Relaxed structures from a DFT study of these cases:
- HfI4 adsorbed on a full inhibitor layer of butylphosphonic acid (bound by BuPO3H2 + OH* → PC4H10O3* + H2O; 3.4 per nm²) on amorphous SiO2 with 4.1 OH per nm²
- the reaction [C4H9O3P]H* + HfI4 → [C4H9O3P]HfI3* + HI at a full inhibitor layer of butylphosphonic acid (bound by BuPO3H2 + OH* → PC4H10O3* + H2O; 3.4 per nm²) on amorphous SiO2 with 4.1 OH per nm²
- the reaction O-H* + HfI4 → O-HfI3* + HI at a full inhibitor layer of butylphosphonic acid (bound by BuPO3H2 + OH* → PC4H10O3* + H2O; 3.4 per nm²) on amorphous SiO2 with 4.1 OH per nm²
- HfI4 adsorbed on a full inhibitor layer of butylphosphonic acid (bound by BuPO3H2 + OH* → PC4H10O3* + H2O; 3.4 per nm²), less one molecule per cell, on amorphous SiO2 with 4.1 OH per nm²
- the reaction [C4H9O3P]H* + HfI4 → [C4H9O3P]HfI3* + HI at a full inhibitor layer of butylphosphonic acid (bound by BuPO3H2 + OH* → PC4H10O3* + H2O; 3.4 per nm²), less one molecule per cell, on amorphous SiO2 with 4.1 OH per nm²
- the reaction O-H* + HfI4 → O-HfI3* + HI at a full inhibitor layer of butylphosphonic acid (bound by BuPO3H2 + OH* → PC4H10O3* + H2O; 3.4 per nm²), less one molecule per cell, on amorphous SiO2 with 4.1 OH per nm²

They can include metastable forms and reference structures, such as a clean host or a free molecule. Learned potentials proposed many of the starting structures, and made any amorphous part.

A slab (C20H56HfI3O70P5Si29), relaxed in r2SCAN+rVV10 with the first 34 atoms held:
184
Lattice="12.0481 0 0 -0.1842 12.0409 0 0 0 32.5" pbc="T T F"
H 6.495 8.504 6
H 1.397 2.37 6.221
H 5.891 4.253 6.189
H 11.44 11.547 6.236
O 0.269 11.591 6.618
O 0.771 2.226 6.933
O 8.161 3.645 7.092
H 10.633 4.226 7.212
Si 6.606 3.958 7.436
Si 6.571 8.685 7.449
Si 0.771 0.764 7.654
O 7.192 10.182 7.744
H 2.94 4.14 7.884
Si 9.444 3.98 8.027
O 5.941 2.668 8.148
O 7.549 7.546 8.092
O 5.076 8.57 8.086
O 2.237 0.405 8.21
O 6.488 5.182 8.481
O 9.145 0.083 8.704
O 11.695 0.874 8.784
O 9.067 5.368 8.81
O 3.884 10.753 8.875
O 9.703 2.679 8.951
Si 7.654 6.183 8.968
Si 7.948 10.878 9.001
Si 3.326 0.06 9.347
Si 10.2 1.178 9.301
Si 4.285 9.267 9.312
O 8.806 9.659 9.647
O 2.968 8.441 9.835
O 6.863 11.426 10.101
O 5.329 9.28 10.562
O 2.308 11.819 10.685
Si 3.001 4.299 9.33
O 3.025 5.894 9.465
O 4.475 1.161 9.663
Si 5.359 2.519 9.662
O 4.361 3.736 9.993
O 1.778 3.622 10.156
O 7.331 6.457 10.524
Si 2.859 7.025 10.573
O 6.535 2.665 10.781
O 10.337 1.089 10.903
Si 9.193 9.487 11.214
O 1.408 6.798 11.268
O 10.68 10.036 11.427
O 11.731 3.25 11.599
O 4.134 7.039 11.589
Si 1.295 3.319 11.677
O 9.032 7.977 11.748
Si 7.099 11.492 11.713
O 9.056 3.162 11.791
Si 4.996 8.393 11.929
O 7.915 0.884 12.029
Si 10.456 2.325 11.958
Si 7.602 2.461 11.983
Si 7.703 7.069 11.967
Si 2.005 0.313 12.121
O 8.178 10.373 12.099
O 2 1.945 12.21
O 0.309 11.867 12.294
O 6.443 7.957 12.508
O 1.691 4.591 12.646
Si 1.138 6.126 12.718
Si 11.452 10.615 12.715
O 5.865 11.324 12.757
O 4.023 9.251 12.901
O 8.071 5.907 13.018
O 0.336 9.372 13.167
O 2.725 11.615 13.242
O 11.648 6.164 13.266
O 10.747 1.731 13.421
O 7.066 2.826 13.478
O 1.886 7.166 13.736
H 4.497 5.25 13.844
O 10.431 11.173 13.849
Si 3.342 10.291 13.947
O 5.186 5.868 14.114
Si 1.114 8.508 14.285
Si 5.876 11.381 14.402
Si 10.243 0.597 14.461
Si 8.547 5.553 14.516
O 9.296 4.137 14.592
O 8.694 0.944 14.685
Si 7.401 1.903 14.788
Si 11.294 6.517 14.827
O 6.175 0.851 14.925
O 2.243 9.504 14.855
O 7.048 10.394 14.927
O 9.684 6.661 15.015
O 4.484 10.794 14.955
O -0.053 7.932 15.267
H 9.699 3.945 15.488
O 7.25 5.697 15.505
P 5.671 5.614 15.61
O -0.05 5.365 15.735
O 11.091 0.847 15.828
H 3.165 7.057 15.834
H 8.794 8.117 15.802
H 5.512 7.928 15.975
O 7.505 2.813 16.131
O 5.132 4.347 16.143
O 7.969 8.457 16.189
P 7.83 10.03 16.266
O 9.124 10.73 16.325
H 11.496 10.312 16.388
C 5.187 7.052 16.543
C 3.676 7.086 16.8
O 10.388 3.927 16.995
H 3.614 9.227 17.095
H 5.251 3.093 17.171
P 11.637 4.722 17.157
P 11.327 0.406 17.314
H 3.379 6.181 17.34
C 11.814 10.786 17.317
H 0.854 10.919 17.295
H 5.763 7.037 17.474
H 2.141 8.398 17.523
H 5.91 9.498 17.542
H 6.229 11.233 17.518
P 7.163 2.307 17.605
O 0.848 3.936 17.563
C 3.234 8.324 17.584
C 6.696 10.252 17.628
O 5.61 2.304 17.667
H 11.369 7.026 17.697
O 7.72 0.938 17.813
O 0.376 1.328 17.822
H 9.094 0.711 17.935
H 8.734 6.076 18.058
O 10.11 0.607 18.204
H 8.812 3.776 18.321
C 11.526 6.121 18.292
H -0.138 8.953 18.388
H 10.326 9.713 18.424
C 11.398 9.914 18.504
H 9.296 7.651 18.567
C 7.84 3.495 18.734
H 7.19 4.376 18.725
H 0.477 6.214 18.731
Hf 1.485 2.574 18.927
C 9.115 6.63 18.922
H 8.332 10.761 18.938
C 3.644 8.308 19.049
C 7.417 10.166 18.977
I 3.278 0.476 19.114
H 4.725 8.189 19.171
H 7.724 9.132 19.16
C 10.442 6.033 19.375
H 3.364 9.242 19.54
H 3.17 7.483 19.581
H 10.301 4.996 19.694
H 7.112 7.017 19.697
I 3.321 4.455 19.844
C 11.716 10.47 19.886
H 0.731 10.717 19.948
C 8.085 6.658 20.043
H 11.172 11.407 20.042
H 6.31 11.71 19.963
H 8.548 1.982 20.1
C 6.567 10.661 20.14
C 7.995 2.925 20.152
H 5.619 10.114 20.172
H 6.032 2.045 20.348
H 10.791 6.574 20.259
H 7.933 5.668 20.475
H 8.636 3.608 20.72
C 6.685 2.73 20.899
H 6.146 3.683 20.933
H 8.412 7.317 20.851
H -0.104 8.565 20.895
H 10.293 9.198 20.916
C 11.348 9.479 20.98
I 11.892 2.557 21.067
C 7.296 10.515 21.468
H 8.239 11.07 21.459
H 7.532 9.467 21.674
H 11.522 9.896 21.973
H 7.443 1.261 22.3
C 6.908 2.213 22.312
H 6.695 10.888 22.298
H 5.961 2.059 22.832
H 7.503 2.917 22.898

A slab (C16H48HfI4O68P4Si29), relaxed in r2SCAN+rVV10 with the first 34 atoms held:
170
Lattice="12.0481 0 0 -0.1842 12.0409 0 0 0 30" pbc="T T F"
H 6.495 8.504 6
H 1.397 2.37 6.221
H 5.891 4.253 6.189
H 11.44 11.547 6.236
O 0.269 11.591 6.618
O 0.771 2.226 6.933
O 8.161 3.645 7.092
H 10.633 4.226 7.212
Si 6.606 3.958 7.436
Si 6.571 8.685 7.449
Si 0.771 0.764 7.654
O 7.192 10.182 7.744
H 2.94 4.14 7.884
Si 9.444 3.98 8.027
O 5.941 2.668 8.148
O 7.549 7.546 8.092
O 5.076 8.57 8.086
O 2.237 0.405 8.21
O 6.488 5.182 8.481
O 9.145 0.083 8.704
O 11.695 0.874 8.784
O 9.067 5.368 8.81
O 3.884 10.753 8.875
O 9.703 2.679 8.951
Si 7.654 6.183 8.968
Si 7.948 10.878 9.001
Si 3.326 0.06 9.346
Si 10.2 1.178 9.301
Si 4.285 9.267 9.312
O 8.806 9.659 9.647
O 2.968 8.441 9.835
O 6.863 11.426 10.101
O 5.329 9.28 10.562
O 2.308 11.819 10.685
Si 3.013 4.292 9.333
O 3.016 5.888 9.468
O 4.473 1.162 9.661
Si 5.368 2.512 9.67
O 4.381 3.741 9.993
O 1.8 3.597 10.16
O 7.314 6.47 10.513
Si 2.863 7.023 10.576
O 6.531 2.618 10.812
O 10.363 1.111 10.903
Si 9.201 9.477 11.207
O 1.424 6.79 11.294
O 10.691 10.02 11.422
O 11.74 3.286 11.6
O 4.149 7.029 11.579
Si 1.31 3.313 11.682
O 9.038 7.967 11.735
Si 7.099 11.49 11.71
O 9.04 3.161 11.812
Si 10.461 2.36 11.945
Si 4.996 8.39 11.924
O 7.978 0.854 12.037
Si 7.602 2.422 12.021
Si 7.692 7.082 11.951
Si 2.023 0.293 12.137
O 8.167 10.347 12.102
O 1.979 1.925 12.224
O 0.338 11.817 12.362
O 6.45 7.983 12.501
O 1.743 4.574 12.651
Si 11.442 10.579 12.734
O 5.866 11.356 12.749
Si 1.191 6.11 12.751
O 4.015 9.241 12.883
O 8.026 5.922 13
O 0.278 9.325 13.236
O 2.783 11.615 13.239
O 11.725 6.1 13.348
O 10.771 1.772 13.415
O 7.051 2.721 13.522
O 1.95 7.168 13.745
O 10.342 11.173 13.787
Si 3.384 10.283 13.952
H 4.382 5.532 14.172
Si 1.143 8.484 14.317
H 7.867 10.139 14.251
Si 10.278 0.619 14.417
O 5.099 6.153 14.352
Si 5.959 11.292 14.411
Si 8.535 5.655 14.505
O 9.149 4.18 14.575
O 8.758 0.957 14.794
H 3.031 3.067 14.792
Si 7.404 1.849 14.867
Si 11.306 6.501 14.883
O 2.255 9.524 14.853
O 7.136 10.288 14.859
O 6.24 0.743 15.015
O 9.71 6.711 14.953
O 4.55 10.726 14.958
H 1.955 0.836 15.164
O 0.044 7.86 15.335
H 9.519 3.946 15.483
O 7.293 5.975 15.523
O 11.189 0.678 15.766
H 0.971 2.149 15.781
H 4.024 2.062 15.849
C 3.065 2.577 15.769
P 5.738 5.928 15.797
C 1.907 1.612 15.936
O 11.846 5.319 15.879
H 3.356 7.532 16.108
O 7.439 2.796 16.183
H 5.763 8.27 16.179
O 5.259 4.684 16.428
H 3.027 3.361 16.528
C 5.401 7.4 16.739
H 1.177 10.969 16.707
O 10.62 10.459 16.821
O 10.07 3.837 16.904
C 3.904 7.516 17.054
P 11.141 11.904 17.104
P 11.239 4.699 17.213
C 1.905 0.941 17.31
H 9.751 10.251 17.28
H 5.176 3.201 17.449
H 3.992 9.641 17.395
C 0.835 11.733 17.414
H 2.924 0.617 17.549
H 3.576 6.619 17.591
P 7.189 2.752 17.742
H 7.673 5.08 17.685
H 6.002 7.339 17.653
O 0.425 3.907 17.785
H 10.158 6.716 17.839
H 0.511 7.368 17.782
H 2.47 8.893 17.847
O 5.659 2.48 17.915
C 3.557 8.758 17.875
H 1.63 1.662 18.082
O 10.551 0.56 18.18
C 10.916 6.073 18.304
O 7.972 1.631 18.361
H 0.894 11.287 18.414
C 7.623 4.322 18.465
I 7.796 10.244 18.537
H 0.142 3.432 18.602
C 0.125 6.87 18.675
H 8.638 4.176 18.839
H 0.902 6.178 19.015
H 5.701 4.956 19.243
H 10.454 5.638 19.195
C 4.015 8.666 19.324
H 5.097 8.544 19.403
H 11.082 8.558 19.456
C 6.709 4.748 19.617
H 7.38 6.8 19.59
Hf 9.139 0.593 19.756
H 3.541 7.819 19.827
C 11.896 7.896 19.769
H 0.731 8.534 19.877
H 3.759 9.57 19.88
H 6.614 3.932 20.34
C 7.275 5.981 20.314
I 10.556 2.954 20.581
H 8.288 5.752 20.663
H 10.635 6.694 21.084
C 11.566 7.265 21.115
H 5.397 6.645 21.171
I 10.657 11.091 21.301
H 0.312 6.586 21.434
C 6.42 6.431 21.488
I 7.13 0.875 21.605
H 6.822 7.334 21.947
H 11.445 8.029 21.882
H 6.375 5.653 22.253

A slab (C16H48O68P4Si29), relaxed in r2SCAN+rVV10 with the first 34 atoms held:
165
Lattice="12.0481 0 0 -0.1842 12.0409 0 0 0 30" pbc="T T F"
H 6.495 8.504 6
H 1.397 2.37 6.221
H 5.891 4.253 6.189
H 11.44 11.547 6.236
O 0.269 11.591 6.618
O 0.771 2.226 6.933
O 8.161 3.645 7.092
H 10.633 4.226 7.212
Si 6.606 3.958 7.436
Si 6.571 8.685 7.449
Si 0.771 0.764 7.654
O 7.192 10.182 7.744
H 2.94 4.14 7.884
Si 9.444 3.98 8.027
O 5.941 2.668 8.148
O 7.549 7.546 8.092
O 5.076 8.57 8.086
O 2.237 0.405 8.21
O 6.488 5.182 8.481
O 9.145 0.083 8.704
O 11.695 0.874 8.784
O 9.067 5.368 8.81
O 3.884 10.753 8.875
O 9.703 2.679 8.951
Si 7.654 6.183 8.968
Si 7.948 10.878 9.001
Si 3.326 0.06 9.346
Si 10.2 1.178 9.301
Si 4.285 9.267 9.312
O 8.806 9.659 9.647
O 2.968 8.441 9.835
O 6.863 11.426 10.101
O 5.329 9.28 10.562
O 2.308 11.819 10.685
Si 2.997 4.301 9.328
O 2.999 5.897 9.457
O 4.47 1.167 9.663
Si 5.355 2.524 9.664
O 4.363 3.748 9.987
O 1.783 3.613 10.157
O 7.326 6.467 10.52
Si 2.859 7.023 10.574
O 6.517 2.666 10.797
O 10.35 1.11 10.903
Si 9.189 9.493 11.221
O 1.425 6.796 11.302
O 10.663 10.062 11.482
O 11.731 3.286 11.586
O 4.149 7.022 11.569
Si 1.3 3.321 11.678
O 9.021 7.983 11.749
Si 7.089 11.494 11.709
O 9.033 3.175 11.786
Si 10.449 2.367 11.934
Si 4.988 8.385 11.919
O 7.927 0.881 12.001
Si 7.589 2.452 11.995
Si 7.687 7.077 11.966
Si 2.023 0.305 12.13
O 8.174 10.378 12.113
O 1.987 1.938 12.211
O 0.333 11.848 12.346
O 6.428 7.959 12.516
O 1.722 4.577 12.657
O 5.859 11.315 12.743
Si 1.183 6.117 12.757
Si 11.459 10.611 12.77
O 3.992 9.229 12.874
O 8.018 5.921 13.024
O 0.317 9.347 13.203
O 2.779 11.614 13.23
O 11.707 6.134 13.332
O 10.754 1.783 13.401
O 7.05 2.759 13.502
O 1.933 7.168 13.763
Si 3.368 10.277 13.941
O 10.472 11.204 13.941
H 4.524 5.024 14.272
Si 1.138 8.498 14.309
O 5.127 5.764 14.41
Si 5.937 11.28 14.402
Si 10.268 0.675 14.452
O 9.223 4.145 14.539
Si 8.559 5.601 14.51
O 8.682 0.842 14.633
H 7.975 10.364 14.62
H 3.088 2.688 14.731
Si 7.391 1.814 14.798
H 1.604 0.742 14.941
O 6.182 0.758 14.931
Si 11.294 6.531 14.87
O 2.249 9.526 14.86
O 7.074 10.271 14.937
O 9.696 6.7 14.96
O 4.536 10.702 14.95
O -0.002 7.92 15.313
H 9.569 3.952 15.47
H 3.996 1.458 15.624
O 7.337 5.805 15.582
C 3.121 2.107 15.658
C 1.834 1.322 15.842
O 10.965 1.012 15.868
O 11.895 5.386 15.866
P 5.788 5.742 15.861
H 5.742 8.115 15.929
H 1.017 2.034 15.957
H 3.36 7.435 16.009
O 7.51 2.668 16.17
H 0.32 10.835 16.392
H 3.252 2.811 16.482
C 5.414 7.318 16.604
O 5.347 4.588 16.669
O 10.034 4.046 16.925
C 3.926 7.447 16.944
H 2.566 11.746 16.928
C 1.887 0.37 17.036
P 11.314 4.743 17.209
C 0.449 11.535 17.224
H 4.091 9.573 17.253
P 11.209 0.498 17.354
H 5.327 3.035 17.396
H 3.605 6.57 17.516
H 6.038 7.386 17.501
P 7.222 2.163 17.664
O 0.399 3.835 17.735
C 3.611 8.717 17.736
H 2.533 8.907 17.682
O 9.827 11.614 17.704
H 9.12 0.06 17.823
O 5.655 2.181 17.774
H 0.89 7.104 17.773
O 7.77 0.81 17.919
H 2.053 0.949 17.95
H 10.375 6.793 17.876
H 0.02 2.889 17.972
H 0.53 10.94 18.137
H 7.812 4.388 18.175
O 11.403 1.649 18.275
C 11.107 6.116 18.336
C 7.857 3.449 18.731
C 0.344 6.867 18.691
H 11.509 8.822 18.829
H 8.914 3.226 18.888
H 10.625 5.702 19.227
C 4.034 8.627 19.196
H 0.992 6.211 19.28
H 5.105 8.439 19.297
C 0.068 8.16 19.457
H 1.02 8.675 19.624
H 3.51 7.811 19.702
H 3.816 9.552 19.731
H 6.059 3.819 19.865
C 7.107 3.57 20.057
H 7.779 5.582 20.382
H 7.106 2.61 20.584
H 10.418 7.53 20.667
C 11.42 7.945 20.795
C 7.732 4.641 20.944
H 8.769 4.365 21.165
H 11.313 8.886 21.336
H -0.06 7.257 21.426
H 5.937 5.17 22.035
C 6.963 4.855 22.239
H 6.914 3.933 22.822
H 7.43 5.619 22.861

A slab (C16H48O68P4Si29), relaxed in r2SCAN+rVV10 with the first 34 atoms held:
165
Lattice="12.0481 0 0 -0.1842 12.0409 0 0 0 30" pbc="T T F"
H 6.495 8.504 6
H 1.397 2.37 6.221
H 5.891 4.253 6.189
H 11.44 11.547 6.236
O 0.269 11.591 6.618
O 0.771 2.226 6.933
O 8.161 3.645 7.092
H 10.633 4.226 7.212
Si 6.606 3.958 7.436
Si 6.571 8.685 7.449
Si 0.771 0.764 7.654
O 7.192 10.182 7.744
H 2.94 4.14 7.884
Si 9.444 3.98 8.027
O 5.941 2.668 8.148
O 7.549 7.546 8.092
O 5.076 8.57 8.086
O 2.237 0.405 8.21
O 6.488 5.182 8.481
O 9.145 0.083 8.704
O 11.695 0.874 8.784
O 9.067 5.368 8.81
O 3.884 10.753 8.875
O 9.703 2.679 8.951
Si 7.654 6.183 8.968
Si 7.948 10.878 9.001
Si 3.326 0.06 9.346
Si 10.2 1.178 9.301
Si 4.285 9.267 9.312
O 8.806 9.659 9.647
O 2.968 8.441 9.835
O 6.863 11.426 10.101
O 5.329 9.28 10.562
O 2.308 11.819 10.685
Si 3.01 4.294 9.33
O 3.014 5.891 9.464
O 4.47 1.163 9.657
Si 5.359 2.516 9.662
O 4.379 3.747 9.987
O 1.799 3.594 10.148
O 7.314 6.461 10.521
Si 2.846 7.021 10.571
O 6.533 2.627 10.781
O 10.343 1.104 10.902
Si 9.174 9.486 11.223
O 1.405 6.801 11.277
O 11.724 3.29 11.541
O 10.654 10.02 11.501
O 4.128 7.034 11.585
Si 1.292 3.316 11.666
Si 7.084 11.505 11.708
O 9.031 3.181 11.762
O 8.996 7.976 11.755
Si 10.447 2.378 11.912
Si 4.965 8.403 11.915
O 7.954 0.871 12.039
Si 7.597 2.445 11.989
Si 7.679 7.06 11.967
Si 1.992 0.291 12.132
O 8.137 10.355 12.108
O 1.95 1.923 12.21
O 0.302 11.824 12.339
O 6.379 7.893 12.54
O 1.694 4.581 12.63
Si 1.167 6.119 12.736
O 5.833 11.357 12.723
Si 11.409 10.614 12.797
O 3.996 9.251 12.881
O 8.001 5.913 13.037
O 11.687 6.149 13.301
O 0.244 9.373 13.334
O 2.715 11.597 13.261
O 10.75 1.822 13.388
O 7.046 2.788 13.473
H 5.381 6.162 13.624
O 1.919 7.179 13.73
O 10.352 11.245 13.881
Si 3.354 10.279 13.965
O 5.085 5.592 14.347
Si 1.127 8.473 14.353
Si 5.921 11.341 14.384
Si 10.267 0.725 14.451
Si 8.539 5.611 14.538
H 7.976 10.433 14.515
O 9.184 4.149 14.586
O 8.717 1.003 14.766
Si 7.363 1.905 14.815
O 6.185 0.809 14.923
Si 11.296 6.466 14.863
O 2.273 9.479 14.891
O 7.093 10.349 14.888
O 4.535 10.741 14.943
O 9.701 6.686 14.974
O 0.038 7.814 15.37
H 5.808 8.255 15.434
H 9.557 3.91 15.495
O 7.3 5.869 15.57
O 11.153 0.924 15.789
O 11.866 5.231 15.751
P 5.723 5.901 15.766
O 7.34 2.851 16.125
C 5.389 7.599 16.204
H 4.3 7.722 16.192
H 11.198 10.17 16.425
H 0.692 11.024 16.378
O 5.232 4.93 16.755
O 10.159 3.765 16.915
C 11.878 10.794 17.014
P 11.473 4.445 17.083
P 11.204 0.305 17.262
O 0.623 3.509 17.343
H 6.05 10.085 17.277
H 5.147 3.34 17.4
H 7.048 7.831 17.564
C 5.96 7.959 17.581
O 9.583 11.917 17.648
P 7.059 2.517 17.665
H 0.338 2.567 17.673
H 8.995 0.521 17.832
O 5.496 2.492 17.777
H 7.763 4.769 17.856
H 0.495 9.013 17.984
C 5.629 9.386 18.003
H 4.542 9.526 17.976
O 7.659 1.224 18.073
H 10.623 6.385 18.126
H 2.328 10.729 18.099
O 11.892 1.271 18.156
H 0.335 6.306 18.218
C 11.467 5.718 18.344
H 5.571 7.253 18.323
C 0.3 10.053 18.269
C 7.669 3.945 18.566
H 8.68 3.685 18.883
C 1.565 10.645 18.882
H 11.544 10.02 19.013
H 1.365 11.663 19.223
H 5.8 4.626 19.393
H 7.249 9.594 19.426
C 6.162 9.712 19.39
H 2.335 8.783 19.689
H 5.938 10.743 19.665
C 6.799 4.363 19.751
C 11.376 5.176 19.769
H 7.575 6.366 19.762
H 10.502 4.523 19.865
H 0.202 4.551 19.973
C 2.099 9.797 20.027
H 5.728 9.051 20.147
H 6.673 3.527 20.447
H 3.009 10.225 20.449
C 7.404 5.557 20.483
H 10.4 6.906 20.59
H 0.101 6.963 20.678
C 11.288 6.297 20.798
H 1.365 9.714 20.832
H 8.39 5.282 20.873
H 5.541 6.361 21.24
C 6.521 6.059 21.616
H 6.965 6.92 22.119
C 11.233 5.773 22.226
H 10.369 5.119 22.371
H 6.362 5.279 22.364
H 0.079 5.192 22.463
H 11.16 6.587 22.948

A slab (C16H48O68P4Si29), relaxed in r2SCAN+rVV10 with the first 34 atoms held:
165
Lattice="12.0481 0 0 -0.1842 12.0409 0 0 0 30" pbc="T T F"
H 6.495 8.504 6
H 1.397 2.37 6.221
H 5.891 4.253 6.189
H 11.44 11.547 6.236
O 0.269 11.591 6.618
O 0.771 2.226 6.933
O 8.161 3.645 7.092
H 10.633 4.226 7.212
Si 6.606 3.958 7.436
Si 6.571 8.685 7.449
Si 0.771 0.764 7.654
O 7.192 10.182 7.744
H 2.94 4.14 7.884
Si 9.444 3.98 8.027
O 5.941 2.668 8.148
O 7.549 7.546 8.092
O 5.076 8.57 8.086
O 2.237 0.405 8.21
O 6.488 5.182 8.481
O 9.145 0.083 8.704
O 11.695 0.874 8.784
O 9.067 5.368 8.81
O 3.884 10.753 8.875
O 9.703 2.679 8.951
Si 7.654 6.183 8.968
Si 7.948 10.878 9.001
Si 3.326 0.06 9.346
Si 10.2 1.178 9.301
Si 4.285 9.267 9.312
O 8.806 9.659 9.647
O 2.968 8.441 9.835
O 6.863 11.426 10.101
O 5.329 9.28 10.562
O 2.308 11.819 10.685
Si 3.014 4.299 9.333
O 3.012 5.894 9.472
O 4.471 1.164 9.658
Si 5.365 2.514 9.667
O 4.383 3.745 9.988
O 1.803 3.613 10.165
O 7.316 6.458 10.52
Si 2.859 7.027 10.581
O 6.533 2.616 10.8
O 10.338 1.094 10.902
Si 9.192 9.469 11.212
O 1.415 6.814 11.297
O 10.681 10.003 11.448
O 11.728 3.276 11.551
O 4.141 7.034 11.587
Si 1.294 3.322 11.678
O 9.014 7.962 11.749
Si 7.093 11.492 11.704
O 9.04 3.17 11.772
Si 10.452 2.361 11.921
Si 4.982 8.4 11.927
Si 7.602 2.441 12.011
Si 7.672 7.068 11.966
Si 2.005 0.302 12.132
O 7.942 0.86 12.076
O 8.168 10.356 12.1
O 1.973 1.936 12.216
O 0.305 11.853 12.322
O 6.431 7.979 12.511
O 1.668 4.593 12.659
Si 1.141 6.136 12.746
Si 11.425 10.617 12.739
O 5.834 11.3 12.694
O 3.984 9.244 12.879
O 7.982 5.911 13.037
O 0.308 9.394 13.248
O 11.657 6.189 13.303
O 2.729 11.61 13.26
O 10.75 1.806 13.398
O 7.1 2.805 13.507
O 1.903 7.167 13.77
O 10.325 11.216 13.793
Si 3.37 10.289 13.96
H 7.883 10.212 14.193
Si 1.133 8.515 14.327
Si 10.287 0.67 14.438
H 4.179 5.815 14.45
O 5.074 6.175 14.444
Si 5.948 11.313 14.352
Si 8.48 5.702 14.558
O 9.137 4.249 14.733
O 6.22 0.786 14.849
Si 7.388 1.894 14.845
Si 11.225 6.594 14.831
O 7.171 10.368 14.825
O 8.786 1.052 14.861
O 9.632 6.821 14.915
O 2.277 9.502 14.891
O 4.562 10.73 14.935
O -0.018 7.934 15.321
H 9.479 4.035 15.636
O 7.256 5.99 15.592
H 5.967 8.554 15.63
O 11.275 0.657 15.712
O 11.729 5.395 15.809
P 5.728 6.228 15.898
O 7.242 2.801 16.176
C 5.642 7.914 16.453
H 4.584 8.13 16.638
O 0.978 2.07 16.838
O 5.136 5.259 16.839
H 0.77 10.988 16.902
P 11.965 1.05 17.072
H 4.962 3.666 17.193
O 10.244 3.904 17.164
P 11.386 4.878 17.272
H 6.497 10.337 17.399
O 5.073 2.713 17.451
H 0.872 3.353 17.451
H 7.54 8.047 17.462
P 6.594 2.345 17.59
C 6.481 8.201 17.702
C 0.313 11.539 17.731
H 2.963 0.794 17.783
H 10.499 2.429 17.794
O 0.64 4.3 17.85
H 10.092 6.771 17.756
H 3.061 11.105 17.777
O 6.826 0.93 17.901
O 10.826 1.513 18.038
H 11.465 10.989 18.032
H 11.794 7.041 18.135
C 10.973 6.323 18.233
C 6.278 9.628 18.201
H 7.278 4.511 18.289
C 2.745 11.942 18.413
H 6.227 7.487 18.494
H 5.223 9.772 18.457
C 7.323 3.513 18.738
H 8.378 3.246 18.84
C 1.316 11.691 18.885
H 4.916 0.219 19.209
H 8.21 9.844 19.154
C 7.15 9.959 19.402
H 1.29 10.775 19.484
C 3.9 0.06 19.574
H 1.181 0.457 19.554
C 10.682 6.021 19.704
H 6.998 10.993 19.71
H 9.931 5.227 19.774
H 5.568 3.787 19.958
H 9.238 7.585 19.99
C 6.614 3.492 20.091
H 3.625 0.919 20.192
H 11.59 5.639 20.18
H 3.715 11.215 20.217
H 10.893 8.079 20.286
H 6.931 9.303 20.25
C 10.182 7.259 20.44
H 6.601 2.47 20.483
H 7.327 5.431 20.679
C 7.281 4.418 21.1
H 8.32 4.099 21.244
C 9.991 7.02 21.931
H 9.275 6.216 22.109
H 5.53 4.791 22.319
C 6.559 4.447 22.439
H 10.933 6.736 22.406
H 9.62 7.915 22.431
H 6.526 3.45 22.884
H 7.052 5.114 23.149
